Relaxed structures: La2Pt8P

One point defect at a time was put into La2Pt8P: La-on-Pt antisite (site 2 of 5); Pt vacancy (site 5 of 5). The perfect cell has 33 atoms. Its lattice was held, and the atoms relaxed.

La2Pt8P (Cm), relaxed in r2SCAN:
{"group": "Cm", "cell": {"a": 5.441, "b": 17.593, "c": 4.28, "beta": 90.0}, "sites": [["La", "4b", 0.0004, 0.1244, 0.0002], ["P", "2a", 0.2749, 0, 0.4995], ["Pt", "2a", 0.3655, 0.5, 0.5006], ["Pt", "2a", 0.4903, 0, 0.9997], ["Pt", "4b", 0.0017, 0.2994, 0], ["Pt", "4b", 0.257, 0.2525, 0.5], ["Pt", "4b", 0.4954, 0.1097, 0.4999]]}

La2Pt8P (Cm), relaxed in PBEsol:
{"group": "Cm", "cell": {"a": 5.406, "b": 17.425, "c": 4.249, "beta": 90.0}, "sites": [["La", "4b", 0.0017, 0.1237, 0.0002], ["P", "2a", 0.2711, 0, 0.4995], ["Pt", "2a", 0.3604, 0.5, 0.5004], ["Pt", "2a", 0.4931, 0, 0.9998], ["Pt", "4b", 0.0025, 0.2989, 0], ["Pt", "4b", 0.2574, 0.2523, 0.5], ["Pt", "4b", 0.4959, 0.11, 0.4999]]}

A neutral La-on-Pt antisite (site 2 of 5) in La2Pt8P (Cm), 33-atom cell, relaxed in r2SCAN (doubtful: the result may have an error that comes from the set-up or the analysis):
33
Lattice="4.2799 0 -5.4413 -4.2799 8.7965 -2.7207 4.2799 8.7965 2.7207" pbc="T T T"
Pt 0.089 8.796 -5.576
Pt 2.188 6.787 -5.471
Pt 2.188 10.806 -5.471
La 4.173 2.194 -5.403
Pt 4.297 5.189 -5.416
Pt 4.297 12.403 -5.416
La 4.173 15.399 -5.403
Pt 4.253 8.796 -5.086
P 1.994 8.796 -4.266
Pt 2.159 4.193 -4.113
P 6.426 8.796 -4.072
Pt 2.159 13.4 -4.113
Pt 4.37 3.655 -2.785
La 0.211 6.208 -2.816
La 0.211 11.385 -2.816
Pt 4.37 13.938 -2.785
Pt 0.066 3.28 -2.709
La 4.223 6.661 -2.726
La 4.223 10.932 -2.726
Pt 0.066 14.313 -2.709
Pt 2.385 1.902 -2.431
Pt 2.385 15.691 -2.431
La -1.63 8.796 -2.004
Pt 1.688 8.796 -2.047
Pt 6.384 8.796 -1.828
Pt -2.053 4.343 -1.396
Pt 2.22 4.458 -1.372
Pt 2.22 13.135 -1.372
Pt -2.053 13.25 -1.396
Pt 3.919 8.796 -0.396
Pt 2.015 6.892 0.063
Pt 2.015 10.7 0.063
P 5.692 8.796 0.919

A neutral La-on-Pt antisite (site 2 of 5) in La2Pt8P (Cm), 33-atom cell, relaxed in PBEsol (doubtful: the result may have an error that comes from the set-up or the analysis):
33
Lattice="4.2487 0 -5.4064 -4.2487 8.7127 -2.7032 4.2487 8.7127 2.7032" pbc="T T T"
Pt 0.072 8.713 -5.514
La 4.158 2.172 -5.38
Pt 4.263 5.144 -5.39
Pt 2.164 6.723 -5.395
Pt 2.164 10.703 -5.395
Pt 4.263 12.281 -5.39
La 4.158 15.253 -5.38
Pt 4.237 8.713 -5.042
P -2.808 8.713 -4.393
P 1.978 8.713 -4.198
Pt 2.133 4.166 -4.099
Pt 2.133 13.259 -4.099
Pt 4.321 3.602 -2.771
La 0.195 6.193 -2.807
La 0.195 11.232 -2.807
Pt 4.321 13.824 -2.771
Pt 0.047 3.288 -2.707
La 4.202 6.598 -2.714
La 4.202 10.828 -2.714
Pt 0.047 14.138 -2.707
Pt 2.319 1.884 -2.493
Pt 2.319 15.541 -2.493
Pt 1.721 8.713 -1.988
La -1.607 8.713 -1.933
Pt 6.36 8.713 -1.831
Pt -2.05 4.317 -1.396
Pt 2.185 4.401 -1.376
Pt 2.185 13.024 -1.376
Pt -2.05 13.108 -1.396
Pt 3.951 8.713 -0.357
Pt 2.014 6.823 0.041
Pt 2.014 10.602 0.041
P 2.172 8.713 1.35

A neutral Pt vacancy (site 5 of 5) in La2Pt8P (Cm), 33-atom cell, relaxed in r2SCAN:
32
Lattice="4.2799 0 -5.4413 -4.2799 8.7965 -2.7207 4.2799 8.7965 2.7207" pbc="T T T"
Pt 4.225 5.237 -5.421
Pt 2.142 6.848 -5.418
Pt -0.007 8.803 -5.385
Pt 4.278 8.817 -5.376
Pt 2.114 10.737 -5.448
La 4.276 15.392 -5.412
P -2.143 8.781 -4.233
P 2.134 8.796 -4.238
Pt 2.139 13.229 -4.117
Pt 0.061 3.563 -2.767
Pt 4.212 3.553 -2.764
Pt 2.137 1.944 -2.672
La 0.022 6.589 -2.713
La 4.268 6.598 -2.732
La 0.008 10.996 -2.739
La 4.288 11.002 -2.716
Pt 4.344 14.036 -2.693
Pt -0.003 14.067 -2.724
Pt 2.164 15.636 -2.675
Pt -2.138 8.803 -2.009
Pt 2.15 8.797 -2
Pt 6.419 8.805 -1.979
Pt -2.133 4.445 -1.382
Pt 2.132 4.432 -1.409
Pt 2.16 13.125 -1.408
La -0.012 2.217 -0.01
Pt 2.12 6.858 0.03
Pt 2.162 10.738 0.019
Pt 0.002 12.321 -0.015
Pt 4.281 8.778 0.06
P 2.136 8.8 1.228
Pt 2.12 4.382 1.338

A neutral Pt vacancy (site 5 of 5) in La2Pt8P (Cm), 33-atom cell, relaxed in PBEsol:
32
Lattice="4.2487 0 -5.4064 -4.2487 8.7127 -2.7032 4.2487 8.7127 2.7032" pbc="T T T"
Pt 4.19 5.168 -5.368
Pt 2.127 6.776 -5.385
Pt -0.006 8.719 -5.369
Pt 4.246 8.737 -5.361
Pt 2.094 10.642 -5.413
La 4.248 15.253 -5.378
P -2.126 8.702 -4.188
P 2.115 8.712 -4.191
Pt 2.123 13.099 -4.091
Pt 0.062 3.546 -2.769
Pt 4.18 3.54 -2.763
Pt 2.121 1.934 -2.665
La 0.013 6.545 -2.69
La 4.241 6.56 -2.713
La 0.005 10.884 -2.733
La 4.253 10.873 -2.711
Pt -0.004 13.93 -2.711
Pt 4.315 13.881 -2.667
Pt 2.154 15.483 -2.664
Pt -2.123 8.716 -1.968
Pt 2.13 8.713 -1.96
Pt 6.376 8.719 -1.941
Pt -2.113 4.394 -1.373
Pt 2.112 4.388 -1.399
Pt 2.139 13.009 -1.398
La -0.004 2.175 -0.026
Pt 2.096 6.788 0.025
Pt 4.251 8.691 0.04
Pt 2.153 10.64 0.014
Pt 0.004 12.208 -0.016
P 2.123 8.716 1.238
Pt 2.11 4.343 1.328
